Relaxed structures from a DFT study of an adatom of H on free-standing monolayer 2H-WSe2

They can include metastable forms and reference structures, such as a clean host or a free molecule. Learned potentials proposed many of the starting structures, and made any amorphous part.

A slab (HSe72W36, charge +1), relaxed in HSE06:
109
Lattice="19.7233 0 0 -9.8616 17.0809 0 0 0 19" pbc="T T F"
Se 0.02 1.903 7.176
Se 3.301 1.893 7.182
Se 6.587 1.893 7.171
Se 9.872 1.893 7.171
Se 13.157 1.893 7.183
Se 16.438 1.904 7.176
Se -1.632 4.736 7.183
Se 1.659 4.742 7.174
Se 4.944 4.738 7.171
Se 8.229 4.738 7.171
Se 11.515 4.738 7.171
Se 14.8 4.742 7.175
Se -3.276 7.584 7.172
Se 0.012 7.584 7.172
Se 3.299 7.585 7.173
Se 6.586 7.583 7.171
Se 9.872 7.583 7.171
Se 13.16 7.584 7.172
Se -4.92 10.431 7.171
Se -1.632 10.432 7.172
Se 1.656 10.432 7.172
Se 4.941 10.426 7.174
Se 8.229 10.429 7.182
Se 11.518 10.426 7.174
Se -6.565 13.28 7.182
Se -3.276 13.279 7.171
Se 0.012 13.279 7.172
Se 3.301 13.28 7.183
Se 6.58 13.265 7.176
Se 9.879 13.265 7.175
Se -8.192 16.127 7.175
Se -4.914 16.127 7.174
Se -1.632 16.126 7.172
Se 1.649 16.127 7.174
Se 4.927 16.127 7.176
Se 8.229 16.126 7.259
W -1.632 2.834 8.847
W 4.948 2.844 8.837
W 8.229 2.841 8.834
W 11.51 2.844 8.837
W 1.657 2.852 8.844
W 14.802 2.852 8.844
W -3.281 5.69 8.838
W 0.017 5.69 8.838
W 3.303 5.688 8.836
W 6.586 5.687 8.834
W 9.873 5.687 8.834
W 13.156 5.688 8.836
W -4.919 8.534 8.834
W -1.632 8.533 8.834
W 1.655 8.534 8.835
W 4.943 8.53 8.836
W 8.229 8.527 8.837
W 11.516 8.53 8.835
W -6.563 11.375 8.837
W -3.277 11.381 8.834
W 0.012 11.381 8.834
W 3.299 11.375 8.838
W 6.577 11.373 8.844
W 9.882 11.373 8.843
W -8.212 14.231 8.845
W -4.914 14.23 8.837
W -1.632 14.227 8.834
W 1.65 14.23 8.838
W 4.948 14.231 8.847
W -6.552 17.07 8.843
W -3.273 17.077 8.835
W 0.009 17.077 8.836
W 3.287 17.07 8.844
W 0.083 0.034 8.853
W 16.375 0.035 8.854
W 8.23 14.145 8.853
Se 8.23 16.125 10.353
Se 0.026 1.923 10.52
Se 3.31 1.897 10.5
Se 6.59 1.893 10.499
Se 9.869 1.893 10.499
Se 13.149 1.898 10.501
Se 16.433 1.924 10.52
Se -1.632 4.746 10.498
Se 4.946 4.741 10.499
Se 8.229 4.738 10.496
Se 11.513 4.741 10.499
Se 1.662 4.751 10.503
Se 14.797 4.751 10.503
Se -3.276 7.589 10.498
Se 0.011 7.588 10.498
Se 3.298 7.585 10.497
Se 6.586 7.58 10.499
Se 9.873 7.581 10.499
Se 13.161 7.585 10.497
Se -4.916 10.43 10.498
Se -1.632 10.432 10.495
Se 1.652 10.43 10.498
Se 4.935 10.419 10.503
Se 8.23 10.419 10.5
Se 11.525 10.419 10.502
Se 9.894 13.25 10.52
Se -6.556 13.274 10.497
Se -3.273 13.277 10.498
Se 0.008 13.277 10.498
Se 3.292 13.274 10.498
Se 6.565 13.25 10.52
Se -8.171 16.121 10.52
Se -4.905 16.125 10.502
Se -1.632 16.125 10.497
Se 1.64 16.125 10.503
Se 4.907 16.122 10.52
H 8.236 16.122 11.829

A slab (HSe72W36, net moment 1 μB), relaxed in HSE06:
109
Lattice="19.7233 0 0 -9.8616 17.0809 0 0 0 19" pbc="T T F"
Se 9.861 1.899 7.742
Se 8.218 4.744 7.742
Se 11.505 4.744 7.742
Se -3.288 7.591 7.742
Se 0 7.591 7.745
Se 3.287 7.591 7.742
Se 6.576 7.59 7.742
Se 9.861 7.591 7.742
Se 13.147 7.59 7.741
Se -4.932 10.437 7.742
Se -1.644 10.438 7.737
Se 1.643 10.438 7.738
Se 4.931 10.437 7.742
Se -3.287 13.284 7.745
Se 0 13.285 7.738
Se 3.286 13.284 7.745
Se -1.644 16.132 7.742
Se 1.643 16.132 7.742
Se 3.287 1.897 7.777
Se 6.572 1.898 7.754
Se 13.15 1.898 7.754
Se 16.436 1.897 7.776
Se -1.643 4.741 7.767
Se 1.643 4.741 7.767
Se 4.931 4.742 7.754
Se 14.792 4.742 7.754
Se 8.219 10.439 7.754
Se 11.503 10.439 7.754
Se -6.577 13.287 7.767
Se 6.576 13.287 7.767
Se 9.861 13.284 7.776
Se -4.934 16.132 7.767
Se 4.934 16.132 7.768
Se 0 1.878 7.856
Se -8.235 16.141 7.856
Se 8.235 16.141 7.856
W 9.861 0 9.402
W 4.935 2.849 9.424
W 8.222 2.849 9.406
W 11.5 2.849 9.406
W 14.788 2.849 9.424
W -3.291 5.704 9.413
W 0 5.709 9.421
W 3.291 5.704 9.413
W 6.579 5.696 9.406
W 9.861 5.693 9.403
W 13.144 5.696 9.406
W -4.932 8.539 9.402
W -1.644 8.544 9.402
W 1.644 8.544 9.402
W 4.931 8.539 9.402
W 8.218 8.534 9.406
W 11.505 8.534 9.406
W -6.567 11.378 9.413
W -3.284 11.384 9.402
W 0 11.387 9.399
W 3.283 11.384 9.402
W 6.566 11.378 9.413
W 9.861 11.381 9.424
W -4.917 14.226 9.421
W -1.64 14.231 9.402
W 1.639 14.231 9.402
W 4.917 14.225 9.421
W -3.276 17.078 9.414
W 3.275 17.078 9.413
W 3.33 0.019 9.456
W 16.393 0.019 9.456
W 1.682 2.874 9.456
W 18.041 2.874 9.456
W 8.213 14.185 9.456
W 11.51 14.185 9.455
W 0 0.001 9.576
Se 3.318 1.915 11.115
Se 6.59 1.899 11.074
Se 9.861 1.897 11.066
Se 13.132 1.899 11.074
Se 16.405 1.915 11.115
Se 0 2.052 11.135
Se 8.221 4.746 11.066
Se 11.502 4.746 11.066
Se -1.656 4.789 11.092
Se 1.656 4.789 11.092
Se 4.941 4.757 11.074
Se 14.782 4.757 11.073
Se -3.29 7.603 11.067
Se 0 7.611 11.071
Se 3.289 7.603 11.067
Se 6.574 7.591 11.066
Se 9.861 7.587 11.066
Se 13.149 7.591 11.066
Se -4.922 10.43 11.067
Se -1.641 10.44 11.063
Se 1.64 10.44 11.063
Se 4.921 10.43 11.067
Se 8.211 10.422 11.073
Se 11.511 10.423 11.073
Se 9.861 13.248 11.115
Se -6.542 13.252 11.092
Se -3.27 13.274 11.071
Se 0 13.281 11.063
Se 3.269 13.274 11.071
Se 6.542 13.252 11.092
Se -8.086 16.054 11.135
Se -4.887 16.12 11.092
Se -1.632 16.127 11.068
Se 1.632 16.127 11.068
Se 4.886 16.12 11.092
Se 8.086 16.055 11.134
H 0.005 0.004 11.263

A slab (HSe72W36, charge +1), relaxed in rev-vdW-DF2:
109
Lattice="19.8263 0 0 -9.9132 17.1701 0 0 0 19" pbc="T T F"
Se 6.606 1.91 7.74
Se 9.913 1.91 7.731
Se 13.22 1.91 7.74
Se 4.958 4.766 7.74
Se 8.261 4.769 7.731
Se 11.565 4.769 7.731
Se 14.868 4.766 7.74
Se -3.306 7.629 7.733
Se 0 7.627 7.736
Se 3.306 7.629 7.733
Se 6.611 7.63 7.731
Se 9.913 7.63 7.731
Se 13.215 7.63 7.731
Se -4.959 10.492 7.733
Se -1.653 10.492 7.73
Se 1.653 10.492 7.73
Se 4.959 10.492 7.733
Se 8.265 10.493 7.74
Se 11.562 10.493 7.74
Se -3.308 13.356 7.736
Se 0 13.356 7.73
Se 3.308 13.356 7.737
Se -1.653 16.219 7.733
Se 1.653 16.218 7.733
Se 0 1.902 7.805
Se 3.3 1.905 7.764
Se 16.526 1.905 7.764
Se -1.654 4.766 7.752
Se 1.654 4.766 7.752
Se -6.612 13.354 7.752
Se 6.613 13.355 7.752
Se 9.913 13.359 7.764
Se -8.266 16.218 7.804
Se -4.959 16.219 7.752
Se 4.959 16.219 7.752
Se 8.266 16.219 7.805
W 6.617 0.003 9.423
W 9.913 0.002 9.414
W 13.21 0.003 9.423
W 4.961 2.864 9.432
W 8.263 2.864 9.416
W 11.563 2.864 9.416
W 14.865 2.864 9.432
W 0 5.728 9.429
W 3.311 5.728 9.423
W 6.612 5.724 9.416
W 9.913 5.723 9.413
W 13.214 5.724 9.416
W 16.515 5.728 9.423
W -1.654 8.585 9.414
W 1.654 8.586 9.414
W 4.959 8.583 9.414
W 8.262 8.581 9.416
W 11.564 8.581 9.416
W 14.868 8.583 9.414
W -3.305 11.445 9.414
W 0 11.446 9.411
W 3.305 11.445 9.414
W 6.608 11.438 9.423
W 9.913 11.441 9.432
W 13.219 11.438 9.423
W -4.952 14.306 9.429
W -1.651 14.309 9.414
W 1.651 14.309 9.414
W 4.952 14.306 9.429
W 0 -0.001 9.511
W 3.324 0.005 9.455
W 16.502 0.005 9.455
W 1.667 2.876 9.454
W 18.159 2.876 9.454
W 8.255 14.288 9.455
W 11.571 14.288 9.455
Se 3.326 1.92 11.134
Se 6.622 1.911 11.106
Se 9.913 1.909 11.098
Se 13.204 1.911 11.106
Se 16.5 1.92 11.134
Se -1.665 4.803 11.119
Se 1.665 4.803 11.119
Se 4.966 4.779 11.106
Se 8.265 4.771 11.098
Se 11.562 4.771 11.098
Se 14.86 4.779 11.106
Se -3.308 7.639 11.099
Se 0 7.643 11.101
Se 3.308 7.639 11.099
Se 6.61 7.63 11.098
Se 9.913 7.627 11.098
Se 13.216 7.63 11.098
Se -4.951 10.485 11.099
Se -1.651 10.493 11.095
Se 1.651 10.493 11.095
Se 4.951 10.485 11.099
Se 8.258 10.479 11.106
Se 11.569 10.479 11.106
Se -6.586 13.326 11.119
Se -3.294 13.348 11.101
Se 3.294 13.348 11.101
Se 6.586 13.327 11.119
Se 9.913 13.329 11.134
Se 0 13.352 11.095
Se -4.921 16.21 11.119
Se -1.643 16.215 11.099
Se 1.643 16.215 11.099
Se 4.921 16.21 11.119
Se 0 2.032 11.155
Se -8.152 16.152 11.156
Se 8.151 16.152 11.156
H 9.914 17.163 11.27

A slab (HSe162W81, charge +1), relaxed in r2SCAN+rVV10:
244
Lattice="29.6926 0 0 -14.8463 25.7145 0 0 0 19" pbc="T T F"
Se 14.846 4.763 7.75
Se 13.197 7.619 7.749
Se 16.495 7.619 7.749
Se 11.548 10.476 7.75
Se 14.846 10.475 7.749
Se 18.144 10.476 7.75
Se -6.6 13.333 7.749
Se -3.3 13.333 7.749
Se 0 13.333 7.749
Se 3.3 13.333 7.749
Se 6.6 13.333 7.749
Se -4.95 16.19 7.749
Se -1.65 16.19 7.748
Se 1.65 16.19 7.748
Se 4.95 16.19 7.749
Se -3.3 19.048 7.749
Se 0 19.048 7.748
Se 3.3 19.048 7.749
Se -1.65 21.906 7.749
Se 1.65 21.906 7.749
Se 0 24.764 7.749
Se 0 1.903 7.822
Se 3.297 1.903 7.787
Se 6.598 1.908 7.766
Se 9.899 1.907 7.754
Se 13.197 1.907 7.75
Se 16.495 1.907 7.75
Se 19.794 1.906 7.755
Se 23.094 1.908 7.766
Se 26.396 1.903 7.787
Se -1.652 4.762 7.776
Se 1.652 4.762 7.776
Se 4.951 4.76 7.766
Se 8.25 4.763 7.756
Se 11.548 4.763 7.751
Se 18.144 4.763 7.751
Se 21.442 4.763 7.756
Se 24.741 4.76 7.766
Se -3.302 7.619 7.758
Se 0 7.617 7.762
Se 3.302 7.619 7.758
Se 6.601 7.619 7.754
Se 9.899 7.619 7.751
Se 19.793 7.619 7.751
Se 23.092 7.619 7.754
Se -4.951 10.476 7.751
Se -1.65 10.475 7.753
Se 1.65 10.475 7.753
Se 4.951 10.476 7.751
Se 8.25 10.476 7.75
Se 21.443 10.476 7.75
Se 9.899 13.332 7.75
Se 13.197 13.332 7.751
Se 16.495 13.332 7.751
Se 19.794 13.332 7.75
Se -8.249 16.189 7.751
Se 8.249 16.189 7.751
Se 11.548 16.189 7.754
Se 14.846 16.188 7.756
Se 18.144 16.189 7.754
Se -9.899 19.046 7.758
Se -6.6 19.048 7.753
Se 6.6 19.048 7.753
Se 9.899 19.046 7.759
Se 13.2 19.046 7.766
Se 16.493 19.046 7.766
Se -11.549 21.903 7.777
Se -8.25 21.906 7.762
Se -4.949 21.906 7.752
Se 4.949 21.906 7.754
Se 8.25 21.906 7.762
Se 11.549 21.903 7.777
Se 14.846 21.907 7.787
Se -13.198 24.762 7.822
Se -9.897 24.764 7.776
Se -6.597 24.764 7.758
Se -3.298 24.764 7.751
Se 3.298 24.764 7.751
Se 6.597 24.764 7.758
Se 9.897 24.764 7.777
Se 13.198 24.763 7.822
W 6.608 0.003 9.431
W 9.902 0.002 9.419
W 13.198 0.002 9.415
W 16.495 0.002 9.415
W 19.791 0.002 9.42
W 23.085 0.003 9.431
W 4.954 2.86 9.44
W 8.253 2.86 9.424
W 11.55 2.859 9.417
W 14.846 2.859 9.415
W 18.143 2.859 9.417
W 21.439 2.86 9.424
W 24.738 2.86 9.44
W 0 5.721 9.437
W 3.307 5.721 9.431
W 6.604 5.717 9.424
W 9.901 5.716 9.418
W 13.198 5.716 9.416
W 16.495 5.716 9.416
W 19.792 5.716 9.418
W 23.089 5.717 9.424
W 26.386 5.721 9.431
W -4.953 8.574 9.42
W -1.652 8.574 9.423
W 1.652 8.574 9.423
W 4.953 8.574 9.42
W 8.251 8.572 9.417
W 11.549 8.572 9.416
W 14.846 8.571 9.415
W 18.144 8.572 9.416
W 21.442 8.572 9.417
W -6.6 11.429 9.415
W -3.301 11.429 9.416
W 0 11.429 9.417
W 3.301 11.429 9.416
W 6.6 11.429 9.415
W 9.899 11.428 9.415
W 13.197 11.427 9.416
W 16.495 11.427 9.416
W 19.794 11.428 9.415
W -8.249 14.284 9.415
W -4.95 14.285 9.414
W -1.65 14.286 9.414
W 1.65 14.286 9.414
W 4.95 14.285 9.414
W 8.249 14.284 9.415
W 11.548 14.283 9.417
W 14.846 14.282 9.418
W 18.145 14.283 9.417
W -9.897 17.138 9.42
W -6.599 17.141 9.416
W -3.299 17.143 9.414
W 0 17.143 9.413
W 3.299 17.143 9.414
W 6.599 17.141 9.416
W 9.897 17.138 9.42
W 13.197 17.137 9.424
W 16.496 17.137 9.424
W -8.247 19.997 9.423
W -4.948 20 9.416
W -1.649 20 9.414
W 1.649 20 9.414
W 4.948 20 9.417
W 8.247 19.997 9.423
W 11.545 19.99 9.432
W 14.846 19.993 9.44
W 18.148 19.99 9.431
W -9.892 22.854 9.437
W -6.595 22.858 9.423
W -3.298 22.858 9.416
W 0 22.858 9.414
W 3.298 22.858 9.416
W 6.595 22.858 9.423
W 9.892 22.854 9.437
W 0 -0.001 9.507
W 3.319 0.005 9.459
W 26.373 0.005 9.459
W 1.664 2.873 9.459
W 28.029 2.873 9.459
W 13.191 22.837 9.46
W 16.502 22.837 9.46
Se 3.321 1.917 11.122
Se 6.614 1.91 11.096
Se 9.905 1.907 11.086
Se 13.199 1.906 11.081
Se 16.494 1.906 11.081
Se 19.788 1.906 11.085
Se 23.079 1.91 11.096
Se 26.372 1.917 11.122
Se 0 2.019 11.14
Se -1.662 4.794 11.108
Se 1.662 4.794 11.108
Se 4.961 4.773 11.096
Se 8.256 4.766 11.087
Se 11.551 4.764 11.083
Se 14.846 4.763 11.081
Se 18.142 4.764 11.083
Se 21.437 4.766 11.087
Se 24.732 4.773 11.096
Se -3.305 7.631 11.09
Se 0 7.634 11.092
Se 3.305 7.631 11.09
Se 6.604 7.625 11.085
Se 9.901 7.621 11.083
Se 13.198 7.62 11.081
Se 16.495 7.62 11.081
Se 19.791 7.621 11.083
Se 23.089 7.625 11.085
Se -4.952 10.481 11.082
Se -1.651 10.482 11.083
Se 1.651 10.482 11.083
Se 4.952 10.481 11.082
Se 8.25 10.478 11.081
Se 11.548 10.476 11.081
Se 14.846 10.475 11.081
Se 18.144 10.476 11.081
Se 21.442 10.478 11.081
Se -6.599 13.333 11.08
Se -3.3 13.335 11.08
Se 0 13.336 11.08
Se 3.3 13.335 11.08
Se 6.599 13.333 11.08
Se 9.897 13.331 11.081
Se 13.196 13.329 11.083
Se 16.496 13.329 11.083
Se 19.795 13.331 11.081
Se -8.245 16.186 11.082
Se -4.948 16.189 11.08
Se -1.649 16.191 11.078
Se 1.649 16.191 11.078
Se 4.948 16.189 11.08
Se 8.245 16.186 11.082
Se 11.545 16.183 11.086
Se 14.846 16.181 11.087
Se 18.148 16.183 11.086
Se -9.89 19.036 11.09
Se -6.594 19.043 11.084
Se -3.297 19.047 11.08
Se 0 19.047 11.078
Se 3.297 19.047 11.08
Se 6.594 19.043 11.084
Se 9.89 19.036 11.09
Se 13.193 19.032 11.097
Se 16.5 19.032 11.097
Se -11.525 21.878 11.109
Se -8.235 21.898 11.093
Se -4.943 21.903 11.083
Se -1.648 21.904 11.08
Se 1.648 21.904 11.08
Se 4.943 21.903 11.084
Se 8.235 21.898 11.093
Se 11.525 21.878 11.109
Se 14.846 21.88 11.122
Se -13.095 24.703 11.141
Se 13.095 24.704 11.141
Se -9.863 24.756 11.109
Se -6.585 24.761 11.09
Se -3.294 24.762 11.082
Se 0 24.762 11.08
Se 3.294 24.762 11.082
Se 6.585 24.761 11.09
Se 9.863 24.756 11.108
H 14.847 25.702 11.252

A slab (HSe72W36, net moment 1 μB), relaxed in rev-vdW-DF2:
109
Lattice="19.8263 0 0 -9.9132 17.1701 0 0 0 19" pbc="T T F"
Se 3.3 1.907 7.244
Se 6.604 1.908 7.235
Se 9.908 1.908 7.227
Se 13.214 1.91 7.222
Se 16.519 1.923 7.208
Se -1.648 4.762 7.242
Se 1.651 4.763 7.246
Se 4.954 4.77 7.239
Se 8.257 4.772 7.233
Se 11.562 4.774 7.227
Se 14.868 4.777 7.225
Se -3.302 7.631 7.235
Se 0.002 7.629 7.24
Se 3.304 7.631 7.242
Se 6.607 7.633 7.239
Se 9.911 7.635 7.235
Se 13.217 7.635 7.232
Se -4.958 10.495 7.238
Se -1.651 10.492 7.238
Se 1.655 10.492 7.24
Se 4.961 10.497 7.246
Se 8.26 10.497 7.244
Se 11.565 10.496 7.239
Se -6.615 13.358 7.246
Se -3.307 13.354 7.238
Se 0.001 13.352 7.235
Se 3.313 13.355 7.242
Se -4.96 16.215 7.239
Se -1.655 16.215 7.232
Se 1.645 16.214 7.225
Se 4.942 16.211 7.208
Se 0.003 1.89 7.26
Se 6.626 13.361 7.26
Se 9.906 13.364 7.264
Se -8.273 16.218 7.264
Se 8.269 16.212 7.27
W 3.312 0.002 8.925
W 6.61 0 8.916
W 9.912 0.001 8.909
W 13.212 -0.001 8.901
W 16.49 0.018 8.863
W 18.169 2.849 8.922
W 1.653 2.858 8.933
W 4.956 2.862 8.921
W 8.26 2.862 8.912
W 11.562 2.864 8.905
W 14.868 2.867 8.901
W 0 5.723 8.924
W 3.304 5.723 8.923
W 6.608 5.724 8.918
W 9.912 5.724 8.912
W 13.216 5.724 8.909
W 16.519 5.722 8.914
W -4.956 8.584 8.915
W -1.652 8.584 8.919
W 1.652 8.585 8.923
W 4.957 8.585 8.923
W 8.26 8.585 8.921
W 11.566 8.585 8.916
W -6.609 11.447 8.923
W -3.303 11.446 8.918
W 0.001 11.447 8.919
W 3.305 11.448 8.923
W 6.613 11.448 8.932
W 9.915 11.439 8.925
W -8.257 14.306 8.94
W -4.956 14.308 8.923
W -1.651 14.308 8.915
W 1.652 14.312 8.914
W 4.965 14.319 8.922
W 8.268 14.316 8.966
W 9.91 17.16 8.966
Se -0.003 1.921 10.621
Se 3.311 1.909 10.609
Se 6.613 1.908 10.597
Se 9.915 1.909 10.59
Se 13.215 1.909 10.581
Se 16.51 1.894 10.584
Se -1.659 4.764 10.598
Se 1.652 4.772 10.607
Se 4.959 4.77 10.602
Se 8.263 4.768 10.595
Se 11.565 4.767 10.59
Se 14.866 4.766 10.591
Se -3.306 7.628 10.597
Se -0.002 7.631 10.603
Se 3.304 7.631 10.604
Se 6.61 7.629 10.602
Se 9.915 7.628 10.597
Se 13.218 7.627 10.595
Se -4.954 10.489 10.599
Se -1.651 10.492 10.6
Se 1.651 10.495 10.603
Se 4.954 10.492 10.606
Se 8.264 10.486 10.609
Se 11.571 10.485 10.604
Se -6.599 13.349 10.612
Se 9.926 13.335 10.62
Se -3.3 13.354 10.599
Se 0.002 13.357 10.597
Se 3.305 13.363 10.597
Se 6.596 13.351 10.621
Se -8.238 16.215 10.621
Se -4.947 16.216 10.604
Se -1.648 16.217 10.595
Se 1.653 16.221 10.591
Se 4.963 16.234 10.584
Se 8.333 16.175 10.738
H 9.398 15.559 11.792

A slab (HSe162W81, net moment 1 μB), relaxed in r2SCAN+rVV10:
244
Lattice="29.6926 0 0 -14.8463 25.7145 0 0 0 19" pbc="T T F"
Se 13.195 1.905 7.247
Se 16.493 1.905 7.245
Se 19.79 1.905 7.241
Se 23.091 1.907 7.237
Se 26.393 1.925 7.224
Se 11.546 4.762 7.248
Se 14.845 4.762 7.246
Se 18.143 4.763 7.244
Se 21.442 4.766 7.241
Se 24.742 4.77 7.241
Se -3.297 7.619 7.249
Se 9.897 7.619 7.249
Se 13.196 7.62 7.247
Se 16.495 7.62 7.246
Se 19.794 7.622 7.245
Se 23.094 7.623 7.245
Se -4.948 10.477 7.248
Se 8.248 10.476 7.25
Se 11.547 10.477 7.249
Se 14.846 10.477 7.248
Se 18.145 10.478 7.247
Se 21.445 10.478 7.247
Se -6.598 13.334 7.249
Se -3.299 13.333 7.249
Se 0.001 13.333 7.25
Se 19.795 13.334 7.249
Se -4.949 16.191 7.25
Se -1.649 16.19 7.249
Se 1.651 16.19 7.25
Se -3.299 19.047 7.25
Se 0.001 19.047 7.249
Se -1.65 21.904 7.249
Se 1.649 21.904 7.248
Se 4.95 21.903 7.249
Se -3.3 24.762 7.249
Se -0.002 24.761 7.247
Se 3.296 24.761 7.245
Se 6.59 24.759 7.241
Se 9.88 24.752 7.224
Se 0.003 1.886 7.282
Se 3.296 1.903 7.265
Se 6.596 1.904 7.256
Se 9.896 1.905 7.25
Se -1.645 4.755 7.259
Se 1.648 4.754 7.264
Se 4.947 4.76 7.257
Se 8.247 4.761 7.252
Se 0.001 7.615 7.255
Se 3.298 7.615 7.253
Se 6.597 7.618 7.251
Se -1.649 10.475 7.251
Se 1.65 10.474 7.252
Se 4.948 10.475 7.251
Se 3.3 13.333 7.25
Se 6.599 13.334 7.251
Se 9.898 13.335 7.251
Se 13.196 13.335 7.251
Se 16.496 13.335 7.25
Se -8.248 16.191 7.251
Se 4.951 16.192 7.252
Se 8.251 16.193 7.257
Se 11.548 16.193 7.257
Se 14.845 16.193 7.256
Se 18.146 16.191 7.253
Se -9.899 19.05 7.256
Se -6.599 19.048 7.252
Se 3.301 19.048 7.251
Se 6.603 19.049 7.255
Se 16.496 19.05 7.26
Se 9.904 19.053 7.264
Se 13.197 19.052 7.265
Se -11.552 21.908 7.266
Se -8.25 21.905 7.256
Se -4.949 21.905 7.251
Se 8.256 21.905 7.259
Se 11.565 21.911 7.282
Se 14.84 21.913 7.286
Se -13.207 24.764 7.286
Se -9.899 24.761 7.26
Se -6.599 24.762 7.253
Se 13.205 24.757 7.299
W 3.309 0.001 8.931
W 6.601 -0.001 8.92
W 9.899 0 8.915
W 13.197 0 8.913
W 16.494 0 8.91
W 19.792 0.001 8.907
W 23.087 -0.001 8.9
W 26.354 0.023 8.862
W 28.04 2.848 8.926
W 1.651 2.854 8.936
W 4.95 2.857 8.924
W 8.249 2.857 8.917
W 11.547 2.857 8.913
W 14.846 2.858 8.911
W 18.144 2.858 8.908
W 21.44 2.86 8.903
W 24.741 2.864 8.9
W 0 5.714 8.924
W 3.3 5.713 8.923
W 6.599 5.714 8.917
W 9.898 5.715 8.914
W 13.196 5.715 8.912
W 16.495 5.715 8.91
W 19.794 5.716 8.908
W 23.092 5.716 8.907
W 26.39 5.714 8.913
W -4.949 8.572 8.912
W -1.65 8.571 8.916
W 1.649 8.57 8.917
W 4.949 8.571 8.917
W 8.248 8.572 8.915
W 11.547 8.572 8.913
W 14.846 8.572 8.912
W 18.145 8.572 8.911
W 21.444 8.573 8.91
W -6.598 11.429 8.913
W -3.299 11.428 8.914
W 0 11.428 8.915
W 3.299 11.428 8.915
W 6.598 11.429 8.915
W 9.897 11.429 8.915
W 13.197 11.429 8.914
W 16.496 11.428 8.913
W 19.795 11.429 8.913
W -8.247 14.285 8.914
W -4.948 14.286 8.914
W -1.649 14.286 8.914
W 1.65 14.286 8.915
W 4.949 14.286 8.915
W 8.248 14.286 8.917
W 11.547 14.286 8.918
W 14.847 14.285 8.917
W 18.146 14.285 8.915
W -9.896 17.142 8.918
W -6.597 17.142 8.916
W -3.299 17.143 8.914
W 0.001 17.143 8.914
W 3.3 17.143 8.915
W 6.599 17.144 8.92
W 9.899 17.143 8.923
W 13.197 17.142 8.924
W 16.498 17.141 8.92
W -11.546 19.999 8.926
W -8.246 19.999 8.919
W -4.948 20 8.916
W -1.649 20 8.914
W 1.65 20 8.914
W 4.95 20.001 8.916
W 8.248 20.001 8.924
W 11.551 20.001 8.936
W 14.85 19.991 8.931
W -13.191 22.854 8.945
W -9.896 22.856 8.926
W -6.597 22.857 8.918
W -3.298 22.857 8.914
W 0 22.857 8.913
W 3.299 22.857 8.912
W 6.597 22.86 8.913
W 9.904 22.864 8.926
W 13.204 22.86 8.973
W 14.847 25.707 8.973
Se -0.003 1.92 10.609
Se 3.307 1.907 10.597
Se 6.604 1.905 10.585
Se 9.9 1.905 10.58
Se 13.198 1.905 10.577
Se 16.496 1.906 10.575
Se 19.794 1.907 10.571
Se 23.091 1.907 10.563
Se 26.38 1.894 10.568
Se -1.657 4.761 10.583
Se 1.65 4.767 10.592
Se 4.952 4.764 10.586
Se 8.25 4.763 10.581
Se 11.548 4.762 10.578
Se 14.847 4.762 10.576
Se 18.145 4.762 10.573
Se 21.443 4.761 10.571
Se 24.738 4.761 10.573
Se -3.302 7.618 10.579
Se -0.002 7.621 10.585
Se 3.3 7.621 10.582
Se 6.6 7.62 10.581
Se 9.898 7.619 10.579
Se 13.197 7.619 10.577
Se 16.496 7.619 10.576
Se 19.794 7.619 10.575
Se 23.092 7.619 10.575
Se -4.949 10.476 10.578
Se -1.65 10.476 10.58
Se 1.649 10.477 10.581
Se 4.949 10.477 10.58
Se 8.248 10.476 10.579
Se 11.547 10.476 10.579
Se 14.847 10.475 10.578
Se 18.146 10.475 10.577
Se 21.444 10.476 10.577
Se -6.598 13.332 10.579
Se -3.299 13.333 10.579
Se 0 13.333 10.579
Se 3.299 13.334 10.58
Se 6.598 13.333 10.58
Se 9.897 13.332 10.581
Se 13.198 13.331 10.581
Se 16.497 13.331 10.58
Se 19.796 13.332 10.579
Se -8.246 16.188 10.581
Se -4.947 16.19 10.579
Se -1.649 16.19 10.579
Se 1.65 16.191 10.579
Se 4.948 16.19 10.581
Se 8.247 16.189 10.586
Se 11.547 16.187 10.586
Se 14.849 16.186 10.585
Se 18.148 16.186 10.583
Se -9.893 19.044 10.585
Se -6.595 19.046 10.582
Se -3.298 19.047 10.579
Se 0.001 19.048 10.579
Se 3.299 19.048 10.58
Se 6.596 19.049 10.585
Se 9.893 19.045 10.592
Se 13.199 19.04 10.597
Se 16.503 19.038 10.591
Se -11.536 21.898 10.599
Se -8.242 21.903 10.586
Se -4.946 21.904 10.581
Se -1.648 21.905 10.579
Se 1.65 21.906 10.578
Se 4.948 21.908 10.578
Se 8.245 21.912 10.583
Se 11.532 21.9 10.609
Se 14.861 21.881 10.608
Se -13.169 24.761 10.608
Se -9.886 24.761 10.591
Se -6.593 24.762 10.583
Se -3.297 24.762 10.579
Se 0.001 24.763 10.577
Se 3.299 24.764 10.575
Se 6.597 24.768 10.573
Se 9.9 24.779 10.568
Se 13.267 24.722 10.732
H 14.298 24.126 11.776
